Relaxed structures from a DFT study of an O vacancy holding one H in amorphous In-Ga-Zn oxide (In:Ga:Zn = 2:3:1)

They can include metastable forms and reference structures, such as a clean host or a free molecule. Learned potentials proposed many of the starting structures, and made any amorphous part.

A periodic cell (Ga36HIn24O101Zn12, charge +1), relaxed in r2SCAN:
174
Lattice="12.9229 0 0 0 12.9229 0 0 0 12.9229" pbc="T T T"
Ga 2.739 4.08 0.249
O 7.461 8.406 0.168
O 3.504 2.358 0.32
O 1.048 4.755 0.371
Zn 6.133 4.469 0.471
O 1.739 7.78 0.527
O 8.605 2.634 0.705
O 11.876 1.878 0.847
Ga 9.432 4.254 0.849
Zn 1.275 11.325 0.803
O 8.014 5.482 0.884
Zn 10.355 11.467 0.877
Ga 12.036 8.771 1.009
O 6.23 1.085 1.094
O 4.531 8.357 1.142
Ga 2.911 9.076 1.108
O 5.655 10.956 1.114
O 3.724 12.661 1.11
O 10.336 9.529 1.274
Ga 6.989 12.266 1.287
Ga 2.642 1.135 1.549
Zn 4.711 6.551 1.512
O 8.776 12.712 1.597
O 3.504 5.083 1.654
O 1.143 0.096 1.782
In 1.101 6.256 1.83
In 6.375 9.099 1.844
Ga 7.264 2.356 1.918
O 12.105 7.178 1.916
O 0.058 10.138 1.868
Zn 11.804 3.352 1.994
Ga 12.409 0.68 2.172
O 6.013 3.697 2.179
O 2.774 10.257 2.532
O 10.092 4.21 2.608
O 11.22 12.247 2.599
O 2.371 2.531 2.76
Zn 7.782 6.041 2.769
O 6.234 7.146 2.754
O 12.897 4.673 2.882
Ga 9.585 8.992 2.943
O 8.03 9.898 2.897
In 4.423 11.546 2.868
In 4.058 3.735 3.235
O 6.531 12.312 3.283
In 11.155 5.987 3.355
O 9.365 7.135 3.36
O 12.587 1.984 3.511
O 1.97 7.165 3.535
Ga 12.304 10.686 3.539
O 7.951 1.853 3.581
In 9.342 12.828 3.572
Ga 0.984 3.422 3.827
O 5.469 9.807 3.794
Zn 2.308 9.158 3.996
O 4.115 0.351 4.114
O 10.824 9.718 4.148
In 6.095 1.05 4.483
O 7.566 5.042 4.528
O 4.665 5.785 4.459
Zn 7.133 10.735 4.477
O 2.42 4.365 4.589
In 5.406 7.884 4.593
In 9.032 3.23 4.726
O 12.706 12.101 4.706
O 5.317 2.989 4.765
Ga 2.879 6.205 4.816
O 0.597 9.631 4.847
H 8.724 11.75 4.831
O 12.158 6.343 5.115
O 10.124 1.22 5.168
Ga 5.93 4.635 5.317
O 10.113 4.891 5.311
O 3.511 8.324 5.371
In 12.457 1.228 5.47
O 0.063 3.429 5.616
In 8.651 6.543 5.622
O 8.684 8.603 5.623
In 0.469 7.75 5.918
O 2.771 11.063 5.857
Ga 0.951 11.349 5.929
In 3.287 0.492 5.953
Ga 11.76 4.832 6.241
O 6.515 7.399 6.311
In 10.453 9.517 6.256
O 1.283 0.44 6.437
O 6.482 0.482 6.438
O 2.044 6.235 6.465
O 6.777 10.602 6.476
O 8.06 3.126 6.643
Ga 9.947 0.26 6.812
Ga 3.285 9.526 6.823
O 3.107 2.526 6.864
In 1.657 4.102 6.89
O 5.529 4.907 7.064
Ga 7.436 8.985 7.105
O 9.959 11.364 7.094
O 11.954 8.469 7.232
O 11.634 0.869 7.361
O 1.724 8.673 7.532
O 0.018 11.054 7.519
Ga 5.679 11.759 7.518
Ga 7.241 1.666 7.625
O 10.895 3.673 7.585
O 12.816 5.535 7.597
O 8.733 5.949 7.671
O 4.091 12.844 7.749
Ga 9.118 4.128 7.827
Ga 5.7 6.532 7.965
O 4.594 10.155 7.959
O 8.88 0.967 8.14
O 9.052 9.092 8.131
In 4.45 3.473 8.223
O 4.101 7.461 8.168
Zn 1.901 1.224 8.255
Ga 2.384 6.809 8.296
O 0.774 2.854 8.521
Ga 0.118 9.456 8.5
Ga 12.3 12.49 8.492
O 2.741 4.833 8.665
O 6.257 2.615 8.836
O 6.694 7.969 8.821
Ga 11.932 3.059 9.004
Ga 9.778 10.705 8.982
O 6.175 12.642 9.113
Ga 12.431 6.098 9.271
In 8.741 7.332 9.335
O 0.842 0.057 9.457
O 11.39 9.728 9.527
O 10.764 12.27 9.488
Ga 4.403 0.327 9.641
O 3.451 1.988 9.571
O 8.993 3.783 9.63
O 5.495 5.371 9.649
In 4.825 8.951 9.644
O 1.038 7.063 9.658
Ga 9.762 0.876 9.824
O 10.854 6.825 9.935
O 1.239 9.887 9.983
O 8.28 11.125 9.976
O 11.244 1.884 10.234
In 2.006 3.443 10.226
O 12.154 4.517 10.215
In 7.033 3.967 10.297
O 3.368 11.932 10.479
Ga 1.568 11.629 10.55
Ga 7.199 12.578 10.69
Zn 10.099 4.991 10.792
O 3.607 7.649 10.849
O 8.351 1.108 10.94
O 8.139 5.909 10.95
Ga 11.034 8.525 10.858
O 9.214 8.553 11.043
Ga 4.42 6.005 11.058
O 5.657 10.087 11.121
O 5.355 0.364 11.417
In 1.596 8.359 11.402
O 3.245 4.647 11.488
O 0.816 2.556 11.65
In 7.718 9.894 11.624
In 12.405 0.888 11.827
O 6.049 3.235 11.958
O 12.353 8.517 12.111
O 0.679 12.141 12.056
Zn 12.554 4.019 12.196
In 4.402 11.398 12.288
O 7.552 11.829 12.417
O 10.68 12.726 12.402
O 5.64 6.132 12.526
Ga 7.485 6.732 12.456
Ga 5.175 1.736 12.603
O 10.728 4.597 12.578
O 2.601 10.199 12.582
Zn 9.176 0.925 12.79

A periodic cell (Ga36HIn24O101Zn12, charge +1), relaxed in HSE06:
174
Lattice="12.9229 0 0 0 12.9229 0 0 0 12.9229" pbc="T T T"
Ga 2.757 4.088 0.243
O 7.447 8.413 0.164
O 3.505 2.356 0.299
O 1.071 4.767 0.367
Zn 6.16 4.458 0.458
O 1.741 7.792 0.509
O 8.619 2.644 0.737
Zn 1.268 11.335 0.792
O 11.927 1.893 0.861
Ga 9.436 4.268 0.858
O 8.017 5.492 0.887
Zn 10.359 11.489 0.891
Ga 12.028 8.778 1.007
O 6.249 1.092 1.078
O 4.531 8.357 1.147
Ga 2.917 9.081 1.098
O 5.653 10.956 1.117
O 3.743 12.668 1.121
O 10.338 9.54 1.289
Ga 6.982 12.27 1.288
Ga 2.653 1.139 1.54
Zn 4.723 6.554 1.515
O 3.535 5.067 1.645
O 8.768 12.712 1.605
O 1.157 0.102 1.774
In 1.099 6.267 1.812
In 6.367 9.1 1.845
Ga 7.268 2.353 1.931
O 12.117 7.187 1.915
O 0.044 10.15 1.866
Zn 11.801 3.354 2.023
Ga 12.431 0.687 2.18
O 6.011 3.685 2.165
O 2.783 10.244 2.534
O 10.114 4.241 2.603
O 11.22 12.277 2.608
O 2.396 2.526 2.76
Zn 7.796 6.069 2.778
O 6.235 7.157 2.766
O 12.92 4.678 2.882
Ga 9.583 8.996 2.949
O 8.016 9.873 2.909
In 4.419 11.542 2.863
In 4.067 3.734 3.227
In 11.171 5.998 3.349
O 6.521 12.327 3.281
O 9.388 7.14 3.357
O 12.617 1.98 3.527
O 1.997 7.149 3.501
Ga 12.292 10.686 3.536
O 7.946 1.863 3.599
In 9.342 12.845 3.569
Ga 1.002 3.426 3.824
O 5.456 9.803 3.789
Zn 2.293 9.138 3.988
O 4.127 0.314 4.151
O 10.812 9.732 4.157
In 6.086 1.046 4.501
O 7.566 5.051 4.543
O 4.66 5.796 4.463
Zn 7.112 10.74 4.467
O 2.435 4.358 4.585
In 5.397 7.89 4.595
O 5.33 2.998 4.749
O 12.719 12.09 4.696
In 9.019 3.222 4.759
Ga 2.87 6.199 4.806
H 8.745 11.768 4.827
O 0.586 9.605 4.85
O 12.149 6.339 5.116
O 10.12 1.222 5.165
Ga 5.92 4.65 5.311
O 10.109 4.872 5.326
O 3.505 8.321 5.371
In 12.466 1.218 5.466
O 0.072 3.432 5.619
In 8.659 6.52 5.641
O 8.697 8.564 5.646
In 0.445 7.74 5.941
O 2.746 11.048 5.883
Ga 0.931 11.319 5.926
In 3.266 0.439 5.962
Ga 11.763 4.822 6.243
O 6.499 7.401 6.306
In 10.437 9.516 6.257
O 1.275 0.431 6.431
O 6.506 0.49 6.441
O 2.028 6.229 6.453
O 6.771 10.589 6.48
O 8.077 3.132 6.665
Ga 9.944 0.252 6.806
O 3.091 2.506 6.849
Ga 3.271 9.507 6.831
In 1.657 4.094 6.889
O 5.52 4.902 7.062
Ga 7.429 8.969 7.102
O 9.948 11.356 7.089
O 11.938 8.483 7.228
O 11.633 0.846 7.336
O 1.706 8.66 7.538
O 0.005 11.047 7.516
Ga 5.686 11.743 7.527
Ga 7.254 1.672 7.629
O 10.904 3.68 7.607
O 12.806 5.55 7.597
O 8.742 5.953 7.683
O 4.117 12.835 7.737
Ga 9.132 4.136 7.844
Ga 5.682 6.53 7.962
O 4.582 10.14 7.963
O 8.889 0.966 8.138
O 9.032 9.095 8.138
Zn 1.878 1.232 8.243
In 4.442 3.439 8.175
O 4.085 7.452 8.174
Ga 2.375 6.791 8.287
O 0.777 2.872 8.532
Ga 0.104 9.461 8.502
Ga 12.295 12.486 8.484
O 2.755 4.811 8.642
O 6.248 2.627 8.816
O 6.684 7.966 8.808
Ga 11.941 3.073 9.026
Ga 9.767 10.7 8.98
O 6.169 12.625 9.123
Ga 12.421 6.104 9.272
In 8.731 7.342 9.34
O 0.846 0.038 9.432
O 3.458 1.976 9.549
O 11.379 9.725 9.526
O 10.76 12.262 9.473
Ga 4.401 0.312 9.637
O 8.966 3.8 9.639
In 4.828 8.944 9.64
O 5.506 5.399 9.654
O 1.045 7.04 9.665
Ga 9.77 0.866 9.821
O 10.849 6.839 9.934
O 1.22 9.885 9.995
O 8.282 11.123 9.987
O 11.254 1.868 10.222
In 2.042 3.428 10.22
O 12.127 4.535 10.217
In 7.009 3.986 10.275
Ga 1.564 11.632 10.548
O 3.362 11.934 10.486
Ga 7.203 12.57 10.694
Zn 10.085 5.005 10.804
O 8.363 1.087 10.938
O 3.612 7.657 10.851
Ga 11.022 8.53 10.859
O 8.134 5.932 10.951
O 9.204 8.566 11.039
Ga 4.424 6.014 11.059
O 5.649 10.079 11.117
O 5.348 0.36 11.417
In 1.595 8.354 11.392
O 3.254 4.647 11.477
O 0.808 2.576 11.614
In 7.703 9.894 11.622
In 12.408 0.912 11.842
O 6.068 3.229 11.942
O 0.678 12.167 12.044
O 12.339 8.521 12.112
Zn 12.569 4.049 12.187
In 4.406 11.399 12.286
O 7.54 11.818 12.418
O 10.693 12.756 12.419
O 5.643 6.127 12.53
Ga 7.48 6.737 12.46
Ga 5.185 1.739 12.595
O 10.726 4.593 12.582
O 2.607 10.217 12.589
Zn 9.168 0.933 12.79

A periodic cell (Ga36HIn24O101Zn12, net moment 1 μB), relaxed in r2SCAN:
174
Lattice="12.9229 0 0 0 12.9229 0 0 0 12.9229" pbc="T T T"
Zn 12.564 3.494 0.039
O 7.426 8.435 0.113
O 3.599 2.37 0.184
Ga 2.848 4.083 0.237
Zn 6.229 4.528 0.45
O 1.133 4.647 0.44
O 1.737 7.798 0.55
O 8.641 2.741 0.665
Zn 1.218 11.347 0.664
Ga 9.511 4.348 0.769
O 8.069 5.576 0.799
Zn 10.454 11.597 0.855
Ga 12.177 8.82 0.984
O 6.34 1.141 1.1
O 5.735 11.004 1.125
O 11.695 2.17 1.22
O 4.54 8.422 1.172
Ga 2.895 9.107 1.154
O 10.488 9.632 1.18
O 3.818 12.681 1.177
O 1.166 0.282 1.257
Ga 7.118 12.306 1.307
Ga 2.743 1.191 1.414
Zn 4.747 6.616 1.492
O 3.629 5.103 1.597
O 8.907 12.834 1.583
In 1.084 6.206 1.814
O 12.127 7.198 1.844
In 6.403 9.131 1.811
Ga 7.353 2.429 1.92
O 0.208 10.141 1.902
Ga 12.581 0.81 2.073
O 6.114 3.782 2.162
O 11.468 12.305 2.49
O 2.555 2.599 2.598
O 9.864 4.484 2.612
O 8.127 10.028 2.647
O 2.891 10.263 2.611
Zn 7.869 6.102 2.717
Zn 11.367 3.13 2.843
O 6.295 7.207 2.75
Ga 9.666 9.103 2.787
O 12.787 4.561 2.854
In 4.516 11.57 2.902
In 4.181 3.791 3.192
O 6.605 12.38 3.232
In 11.139 6.099 3.301
O 9.377 7.314 3.337
O 2.088 7.166 3.401
In 9.652 0.273 3.527
Ga 12.343 10.771 3.527
O 0.247 1.747 3.591
O 7.958 1.993 3.61
Ga 1.091 3.421 3.688
O 5.666 9.878 3.902
Zn 2.251 9.136 3.983
O 10.806 9.835 4.079
O 4.233 0.327 4.215
Zn 7.361 10.807 4.253
O 10.591 2.099 4.379
In 6.183 1.104 4.459
O 2.485 4.375 4.483
O 4.704 5.84 4.457
O 7.551 5.214 4.571
In 5.447 7.927 4.596
In 9.005 3.511 4.679
O 5.402 3.045 4.753
Ga 2.898 6.237 4.759
O 0.591 9.661 4.847
O 12.602 12.112 4.822
O 12.39 6.358 4.891
H 8.417 11.75 5.173
O 10.14 5.204 5.285
O 3.525 8.338 5.344
Ga 5.934 4.698 5.357
In 12.417 1.303 5.488
O 0.105 3.522 5.571
In 8.633 6.745 5.628
O 8.561 8.829 5.67
O 2.769 11.062 5.936
Ga 0.958 11.396 5.942
In 3.308 0.555 5.986
In 0.409 7.741 5.991
Ga 11.851 4.968 6.12
In 10.43 9.644 6.172
O 6.776 0.551 6.384
O 2.116 6.189 6.418
O 6.482 7.524 6.389
O 1.31 0.453 6.472
O 8.143 3.253 6.633
O 3.284 2.574 6.822
In 1.783 4.05 6.754
Ga 3.202 9.466 6.819
Ga 8.235 12.175 6.867
O 5.52 4.947 7.096
O 6.899 10.809 7.134
O 11.871 8.604 7.174
O 9.867 11.325 7.237
Ga 7.44 8.998 7.329
O 11.69 1.163 7.437
O 10.946 3.856 7.441
O 12.757 5.894 7.455
O 1.651 8.623 7.504
O 0 11.099 7.525
Ga 7.314 1.868 7.599
O 8.685 6.049 7.655
Ga 9.202 4.288 7.78
O 4.043 12.906 7.839
Ga 5.393 11.622 7.908
Ga 5.67 6.57 7.987
O 8.67 0.71 8.074
O 4.426 10.063 8.068
O 4.042 7.444 8.219
Zn 1.957 1.18 8.334
Ga 2.336 6.742 8.279
O 9.077 9.003 8.254
Ga 12.201 12.57 8.335
O 0.873 2.809 8.355
In 4.404 3.56 8.374
Ga 11.971 2.766 8.53
Ga 0.086 9.483 8.486
O 2.635 4.832 8.651
O 6.259 2.664 8.84
O 6.649 7.973 8.914
Ga 9.85 10.64 9.074
Ga 12.421 6.057 9.231
O 6.081 12.664 9.258
In 8.852 7.243 9.43
O 0.733 0.058 9.475
O 9.012 3.762 9.532
O 10.828 12.302 9.541
Ga 9.693 0.845 9.629
O 3.366 2.062 9.631
O 5.398 5.329 9.639
O 11.457 9.747 9.598
O 1.053 7.006 9.684
Ga 4.374 0.485 9.8
In 4.797 8.87 9.75
O 12.397 4.356 9.926
O 10.939 6.856 9.931
O 1.362 9.814 9.88
O 11.108 2.013 10.046
O 8.314 11.163 9.971
In 1.624 3.61 10.238
In 7.079 4.056 10.261
Ga 1.572 11.549 10.464
O 3.326 12.046 10.561
Zn 10.583 3.975 10.7
Ga 7.226 12.618 10.744
O 8.407 1.128 10.906
O 7.971 5.947 10.863
Ga 11.095 8.473 10.883
O 3.607 7.628 10.95
Ga 4.371 5.956 11.077
O 9.278 8.57 11.101
O 5.657 10.144 11.107
In 12.444 0.68 11.4
O 3.128 4.652 11.429
In 1.599 8.311 11.39
O 5.385 0.394 11.505
In 7.742 9.914 11.597
O 0.682 2.401 11.678
O 6.124 3.302 11.927
O 0.469 11.823 11.876
O 12.444 8.537 12.095
In 4.424 11.429 12.344
O 10.8 0.007 12.443
Ga 7.448 6.773 12.383
O 7.635 11.839 12.432
O 10.853 4.434 12.512
O 5.604 6.154 12.52
Ga 5.307 1.81 12.622
O 2.635 10.227 12.615
Zn 9.269 1.074 12.763

A periodic cell (Ga36HIn24O101Zn12, net moment 1 μB), relaxed in HSE06:
174
Lattice="12.9229 0 0 0 12.9229 0 0 0 12.9229" pbc="T T T"
Zn 12.574 3.514 0.04
O 7.402 8.434 0.104
O 3.608 2.379 0.184
Ga 2.854 4.09 0.237
Zn 6.262 4.514 0.428
O 1.148 4.658 0.463
O 1.741 7.811 0.536
O 8.651 2.753 0.687
Zn 1.236 11.365 0.677
Ga 9.518 4.357 0.777
O 8.075 5.583 0.796
Zn 10.475 11.627 0.853
Ga 12.18 8.832 0.984
O 6.357 1.148 1.074
Ga 2.906 9.113 1.142
O 5.729 11.004 1.125
O 11.733 2.194 1.243
O 4.54 8.417 1.175
O 10.499 9.651 1.18
O 3.828 12.688 1.186
O 1.184 0.298 1.279
Ga 7.11 12.312 1.295
Ga 2.761 1.2 1.416
Zn 4.764 6.613 1.488
O 3.645 5.098 1.591
O 8.903 12.835 1.572
In 1.087 6.227 1.808
O 12.142 7.21 1.843
In 6.393 9.133 1.805
Ga 7.353 2.427 1.923
O 0.202 10.155 1.903
Ga 12.603 0.832 2.091
O 6.104 3.768 2.137
O 11.482 12.334 2.491
O 2.575 2.602 2.602
O 9.889 4.51 2.608
O 8.115 10.01 2.641
O 2.901 10.251 2.611
Zn 7.888 6.139 2.72
O 6.297 7.219 2.76
Ga 9.667 9.117 2.773
Zn 11.385 3.156 2.856
O 12.809 4.582 2.874
In 4.512 11.572 2.896
In 4.189 3.799 3.18
O 6.591 12.402 3.212
In 11.151 6.12 3.296
O 9.403 7.329 3.313
O 2.09 7.156 3.398
In 9.657 0.285 3.514
Ga 12.339 10.785 3.523
O 0.268 1.764 3.612
O 7.951 2.01 3.614
Ga 1.11 3.433 3.684
O 5.655 9.879 3.892
Zn 2.242 9.13 3.983
O 10.794 9.863 4.07
Zn 7.342 10.829 4.219
O 4.251 0.298 4.25
O 10.598 2.106 4.37
In 6.184 1.107 4.462
O 2.503 4.371 4.486
O 4.699 5.856 4.461
O 7.557 5.216 4.578
In 5.44 7.939 4.596
O 5.411 3.056 4.727
In 9.014 3.508 4.684
Ga 2.891 6.239 4.765
O 0.582 9.656 4.849
O 12.62 12.118 4.817
O 12.362 6.382 4.9
H 8.395 11.726 5.18
Ga 5.927 4.708 5.344
O 10.139 5.194 5.292
O 3.519 8.329 5.35
In 12.432 1.303 5.486
O 0.116 3.538 5.588
In 8.637 6.711 5.658
O 8.585 8.771 5.702
Ga 0.952 11.383 5.944
In 3.312 0.527 6
In 0.376 7.747 6.012
O 2.753 11.041 5.956
Ga 11.857 4.979 6.124
In 10.414 9.659 6.141
O 6.801 0.565 6.37
O 2.087 6.171 6.414
O 6.466 7.528 6.382
O 1.321 0.452 6.471
O 8.179 3.247 6.636
In 1.81 4.022 6.739
O 3.302 2.559 6.815
Ga 3.182 9.444 6.831
Ga 8.208 12.163 6.877
O 5.521 4.943 7.087
O 11.851 8.655 7.159
O 6.881 10.792 7.15
O 9.832 11.298 7.232
Ga 7.433 8.979 7.335
O 11.708 1.163 7.423
O 10.959 3.866 7.45
O 12.712 5.952 7.456
O 1.626 8.612 7.513
O 0.007 11.114 7.534
Ga 7.335 1.872 7.59
O 8.692 6.04 7.673
Ga 9.216 4.285 7.79
O 4.053 12.884 7.838
Ga 5.377 11.584 7.939
Ga 5.645 6.567 7.972
O 8.662 0.695 8.085
O 4.399 10.038 8.089
O 4.017 7.425 8.219
Zn 1.951 1.173 8.338
Ga 2.317 6.718 8.27
O 9.041 8.991 8.29
Ga 12.204 12.579 8.34
O 0.878 2.808 8.353
In 4.41 3.543 8.361
Ga 11.978 2.762 8.521
Ga 0.064 9.501 8.488
O 2.637 4.809 8.631
O 6.271 2.678 8.814
O 6.62 7.954 8.905
Ga 9.836 10.625 9.067
Ga 12.41 6.06 9.237
O 6.069 12.64 9.272
In 8.852 7.237 9.441
O 0.727 0.053 9.487
O 9.003 3.771 9.539
O 10.82 12.288 9.516
Ga 9.696 0.826 9.632
O 3.376 2.051 9.615
O 5.382 5.314 9.633
O 11.437 9.734 9.602
O 1.061 6.973 9.696
Ga 4.368 0.471 9.802
In 4.794 8.846 9.754
O 12.4 4.355 9.911
O 10.934 6.858 9.945
O 1.329 9.809 9.9
O 11.111 2 10.024
O 8.32 11.156 9.987
In 1.625 3.612 10.221
In 7.068 4.068 10.24
Ga 1.569 11.541 10.479
O 3.321 12.037 10.56
Zn 10.592 3.959 10.694
Ga 7.229 12.605 10.742
O 8.415 1.104 10.908
O 7.945 5.957 10.854
O 3.604 7.617 10.948
Ga 11.082 8.472 10.895
Ga 4.365 5.944 11.072
O 9.267 8.559 11.118
O 5.648 10.125 11.102
In 12.463 0.696 11.403
O 3.114 4.649 11.424
In 1.587 8.288 11.379
O 5.369 0.392 11.505
In 7.729 9.905 11.592
O 0.677 2.421 11.66
O 6.144 3.292 11.906
O 0.485 11.852 11.89
O 12.437 8.535 12.097
In 4.433 11.429 12.338
O 10.819 0.043 12.437
Ga 7.44 6.773 12.382
O 7.612 11.822 12.427
O 10.846 4.424 12.508
O 5.602 6.138 12.514
Ga 5.312 1.815 12.61
O 2.651 10.251 12.626
Zn 9.263 1.081 12.761

A periodic cell (Ga36HIn24O101Zn12, charge -1), relaxed in r2SCAN:
174
Lattice="12.9229 0 0 0 12.9229 0 0 0 12.9229" pbc="T T T"
Zn 12.58 3.503 0.047
O 3.599 2.328 0.12
O 7.43 8.419 0.115
Ga 2.849 4.051 0.256
O 1.142 4.664 0.448
Zn 6.194 4.5 0.471
O 1.764 7.761 0.536
O 8.658 2.678 0.731
Zn 1.21 11.33 0.71
Ga 9.477 4.314 0.774
O 8.038 5.538 0.765
Ga 12.083 8.847 1.01
Zn 10.398 11.612 1.043
O 6.336 1.097 1.096
O 4.53 8.417 1.143
O 5.714 11.002 1.124
O 11.754 2.175 1.232
Ga 2.881 9.088 1.168
O 3.77 12.671 1.159
O 1.116 0.261 1.304
O 10.403 9.637 1.267
Ga 2.696 1.189 1.374
Ga 7.106 12.26 1.399
Zn 4.76 6.614 1.46
O 3.685 5.082 1.565
In 1.066 6.224 1.822
In 6.38 9.121 1.82
O 8.863 12.806 1.795
O 12.113 7.214 1.857
O 0.125 10.171 1.913
Ga 7.351 2.359 1.965
Ga 12.534 0.792 2.149
O 6.125 3.726 2.175
O 2.513 2.687 2.455
O 9.817 4.512 2.607
O 2.827 10.275 2.59
Zn 7.876 6.052 2.711
O 6.293 7.152 2.713
O 8.037 9.975 2.736
O 11.388 12.343 2.68
Zn 11.311 3.157 2.798
O 12.751 4.577 2.859
Ga 9.599 9.111 2.908
In 4.45 11.58 2.916
In 4.167 3.791 3.184
In 11.124 6.104 3.311
O 6.478 12.337 3.301
O 2.066 7.176 3.419
O 9.354 7.28 3.355
O 0.342 1.716 3.616
Ga 1.074 3.429 3.648
Ga 12.359 10.73 3.608
O 7.92 1.908 3.677
In 9.569 0.169 3.821
O 5.551 9.817 3.827
Zn 2.345 9.215 4.077
O 4.104 0.403 4.173
O 10.832 9.781 4.15
O 10.62 2.121 4.298
O 2.452 4.377 4.448
O 4.694 5.799 4.443
Zn 7.22 10.769 4.448
In 6.108 1.076 4.495
O 7.54 5.147 4.568
In 5.45 7.881 4.558
H 8.717 11.555 4.564
O 5.35 3.032 4.747
In 8.983 3.436 4.716
Ga 2.897 6.229 4.755
O 0.605 9.626 4.846
O 12.692 12.091 4.874
O 12.309 6.363 4.955
O 10.112 5.126 5.302
Ga 5.919 4.663 5.367
O 3.553 8.273 5.365
In 12.502 1.301 5.488
O 0.082 3.5 5.586
In 8.623 6.676 5.632
O 8.644 8.743 5.652
O 2.828 10.943 5.836
In 0.448 7.755 5.945
In 3.391 0.778 6.025
Ga 1.075 11.427 5.987
Ga 11.802 4.92 6.135
O 6.516 7.476 6.326
In 10.437 9.619 6.26
O 2.106 6.199 6.417
O 1.38 0.478 6.488
O 6.287 0.589 6.502
Ga 9.839 0.237 6.632
O 8.063 3.174 6.65
O 6.764 10.692 6.573
O 3.293 2.735 6.81
In 1.702 4.103 6.815
Ga 3.316 9.442 6.854
O 5.523 4.964 7.101
O 11.932 8.558 7.209
Ga 7.418 9.07 7.184
O 10.263 11.415 7.311
O 11.611 1.02 7.421
O 10.89 3.751 7.449
O 12.787 5.736 7.48
O 1.709 8.612 7.508
Ga 7.21 1.724 7.632
O 0.191 11.092 7.598
Ga 5.589 11.791 7.574
O 8.7 6.002 7.673
Ga 9.135 4.204 7.799
O 3.949 12.857 7.837
Ga 5.692 6.604 7.951
O 4.547 10.173 8.026
O 8.814 0.906 8.103
O 4.07 7.502 8.176
O 9.061 9.135 8.181
Ga 2.356 6.79 8.282
Zn 1.921 1.091 8.386
O 0.838 2.75 8.375
In 4.408 3.595 8.401
Ga 12.165 12.435 8.41
Ga 0.144 9.446 8.492
Ga 11.956 2.822 8.635
O 2.613 4.862 8.688
O 6.685 8.013 8.84
O 6.254 2.678 8.871
Ga 9.825 10.711 9.092
O 6.123 12.675 9.15
Ga 12.423 6.064 9.23
In 8.832 7.316 9.372
O 0.676 0.04 9.531
O 3.353 2.027 9.603
O 9.006 3.756 9.581
O 5.384 5.355 9.632
O 11.472 9.803 9.576
Ga 4.374 0.4 9.707
O 1.032 7.047 9.671
In 4.849 8.972 9.701
O 10.796 12.359 9.67
Ga 9.674 0.93 9.751
O 12.376 4.363 9.948
O 10.938 6.902 9.886
O 1.369 9.805 9.916
O 8.284 11.171 10.002
O 11.119 2.042 10.13
In 1.671 3.554 10.254
In 7.061 4.082 10.271
Ga 1.553 11.541 10.503
O 3.307 12.043 10.583
Zn 10.551 4.047 10.737
Ga 7.183 12.596 10.735
O 7.967 5.994 10.821
O 3.629 7.673 10.882
Ga 11.111 8.517 10.853
O 8.348 1.126 10.969
O 9.288 8.622 11.044
Ga 4.351 5.987 11.066
O 5.694 10.175 11.139
O 3.133 4.657 11.444
In 1.61 8.32 11.41
O 5.407 0.354 11.45
In 12.405 0.66 11.484
O 0.687 2.385 11.695
In 7.779 9.945 11.669
O 6.139 3.28 11.939
O 0.458 11.811 11.918
O 12.412 8.558 12.123
Ga 7.432 6.761 12.368
In 4.407 11.42 12.354
O 5.601 6.134 12.498
O 7.699 11.881 12.498
Ga 5.324 1.767 12.593
O 10.847 4.44 12.551
O 2.615 10.21 12.626
O 10.788 12.909 12.588
Zn 9.176 0.956 12.837
